Relaxed surfaces of RbTi3N4 (P63/mmc)

Miller indices refer to the conventional cell with roughly a = 3.0 Å, c = 23.1 Å. A slab's termination, or an adsorbate's site, needn't be the most stable one. Unless it was free, the lattice is the bulk crystal's, which may come from another functional.

A (0001) slab (16 N, 4 Rb and 12 Ti atoms), relaxed in r2SCAN with the first 22 atoms held:
32
Lattice="3.0463 0 0 0 5.2763 0 0 0 38.9022" pbc="T T F"
N 1.523 0.879 12.502
N 0 3.518 12.502
Ti 0 0 13.701
Ti 1.523 2.638 13.701
N 0 1.759 14.9
N 1.523 4.397 14.9
Ti 1.523 0.879 16.246
Ti 0 3.518 16.246
N 0 0 17.18
N 1.523 2.638 17.18
Rb 0 1.759 19.451
Rb 1.523 4.397 19.451
N 0 0 21.722
N 1.523 2.638 21.722
Ti 1.523 0.879 22.656
Ti 0 3.518 22.656
N 0 1.759 24.003
N 1.523 4.397 24.003
Ti 0 0 25.202
Ti 1.523 2.638 25.202
N 1.523 0.879 26.401
N 0 3.518 26.401
Rb 1.523 0.921 8.054
N 0 0.015 10.223
N 1.523 2.628 10.253
Ti 1.523 4.387 11.084
Ti 0 1.774 11.151
Ti 0 1.749 27.818
Ti 1.523 4.413 27.751
N 0 5.266 28.65
N 1.523 2.653 28.679
Rb 0 3.559 30.848

A (10-13) slab (40 N, 10 Rb and 30 Ti atoms), relaxed in r2SCAN with the first 39 atoms held:
80
Lattice="3.0463 0 0 1.5231 24.3257 0 0 0 30.7267" pbc="T T F"
N 3.046 9.72 12.383
N 1.523 24.182 12.709
Ti 1.523 8.3 12.824
N 1.523 19.186 12.85
N 3.046 21.74 12.798
N 3.046 16.744 12.939
N 3.046 6.88 13.265
Ti 1.523 5.321 13.659
Rb 3.046 14.024 13.863
N 1.523 11.59 13.956
Ti 1.523 17.341 14.075
Ti 3.046 20.034 14.071
Ti 1.523 22.727 14.068
N 3.046 4.152 14.187
Rb 1.523 1.718 14.279
Ti 3.046 10.421 14.484
N 1.523 8.862 14.877
N 3.046 23.324 15.203
Ti 3.046 7.442 15.319
N 3.046 18.328 15.344
N 1.523 20.882 15.293
N 1.523 15.886 15.434
N 1.523 6.022 15.76
Ti 3.046 4.463 16.153
Rb 1.523 13.166 16.358
N 3.046 10.732 16.451
Ti 3.046 16.483 16.569
Ti 1.523 19.176 16.566
Ti 3.046 21.869 16.563
N 1.523 3.294 16.681
Rb 3.046 0.86 16.774
Ti 1.523 9.563 16.978
N 3.046 8.004 17.372
N 1.523 22.466 17.698
Ti 1.523 6.584 17.813
N 1.523 17.47 17.839
N 3.046 20.023 17.788
N 3.046 15.027 17.928
N 3.046 5.164 18.255
Rb 3.046 15.65 7.856
N 3.046 18.459 8.074
N 1.523 13.125 8.913
Ti 1.523 18.905 9.026
Ti 3.046 12.159 9.502
N 1.523 10.472 9.994
Ti 3.046 9.215 10.497
N 1.523 17.533 10.459
N 3.046 20.034 10.478
N 1.523 7.768 10.782
Rb 3.046 2.848 11.099
Rb 1.523 14.92 11.097
Ti 3.046 6.342 11.374
N 3.046 12.47 11.453
Ti 3.046 18.096 11.518
Ti 1.523 20.714 11.524
N 1.523 5.095 11.604
Ti 3.046 23.425 11.79
Ti 1.523 11.341 11.995
Ti 1.523 3.546 18.648
N 1.523 9.815 19.026
Ti 1.523 15.928 18.992
Ti 3.046 18.449 19.027
N 3.046 2.427 19.229
Ti 1.523 21.097 19.18
Ti 3.046 8.553 19.258
Rb 3.046 12.053 19.348
Rb 3.046 24.242 19.763
N 1.523 7.144 19.854
N 1.523 19.177 20.026
Ti 3.046 5.704 20.132
N 3.046 16.706 20.234
N 3.046 21.579 20.223
N 1.523 4.454 20.646
Ti 3.046 2.829 21.165
Ti 1.523 17.965 21.497
N 1.523 1.919 21.857
Ti 3.046 20.784 22.116
N 3.046 18.695 22.347
N 1.523 21.558 22.817
Rb 1.523 24.267 23.402

A (11-22) slab (56 N, 14 Rb and 42 Ti atoms), relaxed in r2SCAN with the first 40 atoms held:
112
Lattice="5.2763 0 0 0 23.203 0 0 0 26.2929" pbc="T T F"
N 4.397 0.189 11.285
N 3.518 11.79 11.285
Ti 0.879 1.524 11.462
Ti 1.759 13.125 11.462
N 2.638 2.449 11.584
N 0 14.051 11.584
Rb 4.397 4.701 11.882
Rb 3.518 16.302 11.882
N 2.638 6.952 12.18
N 0 18.554 12.18
Ti 0.879 7.878 12.303
Ti 1.759 19.48 12.303
N 4.397 9.213 12.48
N 3.518 20.815 12.48
Ti 2.638 10.402 12.637
Ti 0 22.003 12.637
N 0.879 11.59 12.795
N 1.759 23.192 12.795
Ti 3.518 1.324 12.971
Ti 4.397 12.925 12.971
N 0 2.25 13.094
N 2.638 13.851 13.094
Rb 1.759 4.501 13.392
Rb 0.879 16.102 13.392
N 0 6.752 13.69
N 2.638 18.354 13.69
Ti 3.518 7.678 13.813
Ti 4.397 19.28 13.813
N 1.759 9.013 13.99
N 0.879 20.615 13.99
Ti 0 10.202 14.147
Ti 2.638 21.803 14.147
N 3.518 11.39 14.305
N 4.397 22.992 14.305
Ti 0.879 1.124 14.481
Ti 1.759 12.725 14.481
N 2.638 2.05 14.604
N 0 13.651 14.604
Rb 4.397 4.301 14.902
Rb 3.518 15.903 14.902
Rb 4.04 5.343 7.769
Rb 3.874 16.944 7.769
N 1.46 9.897 8.157
N 1.178 21.499 8.157
N 4.407 0.52 8.39
Ti 5.172 10.922 8.444
N 3.508 12.122 8.39
Ti 2.742 22.523 8.444
N 2.407 2.774 8.469
N 0.231 14.376 8.469
Ti 0.797 1.803 8.645
Ti 1.841 13.405 8.645
N 2.549 7.344 9.214
N 0.089 18.945 9.214
Ti 1.038 8.386 9.434
Ti 1.6 19.987 9.434
Ti 2.592 10.767 9.476
Ti 0.046 22.369 9.476
N 4.371 9.68 9.565
N 3.543 21.282 9.565
N 1.749 0.43 9.776
Ti 3.398 1.857 9.799
N 0.89 12.032 9.776
Ti 4.516 13.459 9.799
N 5.222 2.684 10.004
N 2.693 14.285 10.004
Rb 1.67 4.94 10.075
Rb 0.968 16.542 10.075
N 0.001 7.174 10.628
N 2.637 18.776 10.628
Ti 3.526 7.995 10.691
Ti 4.389 19.597 10.691
N 1.745 9.394 10.984
N 0.893 20.995 10.984
Ti 5.201 10.635 11.282
Ti 2.714 22.237 11.282
N 2.608 6.538 15.222
N 0.03 18.14 15.222
Ti 0.879 7.463 15.263
Ti 1.759 19.064 15.263
N 4.379 8.818 15.512
N 3.536 20.42 15.512
Ti 2.61 9.993 15.69
Ti 0.028 21.594 15.69
N 0.908 11.227 15.841
N 1.73 22.829 15.841
Ti 3.375 1.023 16.188
N 5.199 1.9 16.198
Ti 4.539 12.625 16.188
N 2.716 13.502 16.198
Rb 1.675 4.104 16.776
N 5.264 6.4 16.824
Ti 3.433 7.256 16.825
Rb 0.963 15.705 16.776
N 2.65 18.001 16.824
Ti 4.481 18.857 16.825
N 1.667 8.618 16.933
Ti 5.136 9.869 16.949
N 0.971 20.219 16.933
Ti 2.779 21.471 16.949
N 3.549 10.993 17.185
N 4.366 22.594 17.185
Ti 0.769 0.662 17.255
Ti 1.87 12.264 17.255
N 2.382 1.577 17.708
N 0.256 13.179 17.708
Ti 0.971 7.304 18.116
Ti 1.667 18.905 18.116
N 2.553 6.381 18.284
N 0.085 17.982 18.284
Rb 4.049 3.7 18.989
Rb 3.865 15.302 18.989

A (10-12) slab (32 N, 8 Rb and 24 Ti atoms), relaxed in r2SCAN with the first 36 atoms held:
64
Lattice="3.0463 0 0 0 23.5996 0 0 0 30.3127" pbc="T T F"
Ti 0 7.156 12.444
N 0 22.802 12.424
Ti 1.523 12.315 12.726
N 1.523 20.268 12.745
N 1.523 6.049 13.093
N 0 17.849 13.093
N 0 10.806 13.282
Rb 0 3.639 13.442
Ti 1.523 0.318 13.583
Ti 1.523 9.44 13.871
Ti 0 21.24 13.871
Ti 1.523 18.563 14.159
Rb 0 15.242 14.299
N 0 8.075 14.46
N 0 1.032 14.649
N 1.523 12.832 14.649
Ti 1.523 6.566 15.016
N 1.523 22.212 14.996
Ti 0 11.725 15.297
N 0 19.678 15.317
N 0 5.459 15.664
N 1.523 17.259 15.664
N 1.523 10.216 15.853
Rb 1.523 3.049 16.013
Ti 0 23.328 16.154
Ti 0 8.851 16.442
Ti 1.523 20.65 16.442
Ti 0 17.973 16.73
Rb 1.523 14.652 16.871
N 1.523 7.485 17.031
N 1.523 0.442 17.22
N 0 12.242 17.22
Ti 0 5.976 17.587
N 0 21.623 17.567
Ti 1.523 11.135 17.868
N 1.523 19.089 17.888
N 0 19.181 8.081
Rb 0 16.374 8.222
Ti 1.523 19.69 9.005
N 1.523 13.803 9.487
Ti 0 12.901 10.159
N 0 20.9 10.36
N 1.523 18.383 10.516
N 1.523 11.233 10.825
Ti 1.523 21.68 11.414
Ti 0 10.055 11.453
Rb 1.523 15.815 11.454
Ti 0 19.052 11.514
N 1.523 8.59 11.859
N 0 13.402 12.061
N 1.523 4.889 18.251
N 0 9.701 18.454
Ti 1.523 22.839 18.798
Rb 0 2.476 18.858
Ti 1.523 8.236 18.86
Ti 0 20.211 18.899
N 0 7.058 19.488
N 0 23.508 19.796
N 1.523 20.991 19.953
Ti 1.523 5.39 20.153
N 0 4.488 20.826
Ti 0 22.2 21.308
Rb 1.523 1.917 22.091
N 1.523 22.71 22.232

A (10-10) slab (32 N, 8 Rb and 24 Ti atoms), relaxed in r2SCAN with the first 40 atoms held:
64
Lattice="3.0463 0 0 0 23.0022 0 0 0 30.8495" pbc="T T F"
N 1.523 1.199 12.347
N 1.523 10.302 12.347
Ti 1.523 14.047 12.347
Ti 1.523 20.457 12.347
Ti 0 2.546 13.226
Ti 0 8.956 13.226
N 0 12.7 13.226
Rb 0 17.252 13.226
N 0 21.803 13.226
Ti 1.523 0 14.106
N 1.523 3.479 14.106
N 1.523 8.022 14.106
Ti 1.523 11.501 14.106
N 1.523 14.981 14.106
N 1.523 19.523 14.106
N 0 1.199 14.985
Rb 0 5.751 14.985
N 0 10.302 14.985
Ti 0 14.047 14.985
Ti 0 20.457 14.985
Ti 1.523 2.546 15.864
Ti 1.523 8.956 15.864
N 1.523 12.7 15.864
Rb 1.523 17.252 15.864
N 1.523 21.803 15.864
Ti 0 0 16.744
N 0 3.479 16.744
N 0 8.022 16.744
Ti 0 11.501 16.744
N 0 14.981 16.744
N 0 19.523 16.744
N 1.523 1.199 17.623
Rb 1.523 5.751 17.623
N 1.523 10.302 17.623
Ti 1.523 14.047 17.623
Ti 1.523 20.457 17.623
Ti 0 2.546 18.503
Ti 0 8.956 18.503
N 0 12.7 18.503
N 0 21.803 18.503
Rb 0 17.252 7.477
N 1.523 14.918 8.884
N 1.523 19.585 8.884
Ti 0 14.135 9.723
Ti 0 20.368 9.723
Rb 1.523 17.252 10.454
N 1.523 12.621 10.717
N 1.523 21.882 10.717
N 0 14.987 11.466
N 0 19.516 11.466
Ti 0 11.592 11.604
Ti 0 22.911 11.604
Ti 1.523 0.091 19.246
Ti 1.523 11.41 19.246
N 1.523 3.486 19.383
N 1.523 8.015 19.383
N 0 1.12 20.133
N 0 10.381 20.133
Rb 0 5.751 20.396
Ti 1.523 2.634 21.127
Ti 1.523 8.867 21.127
N 0 3.417 21.966
N 0 8.084 21.966
Rb 1.523 5.751 23.373
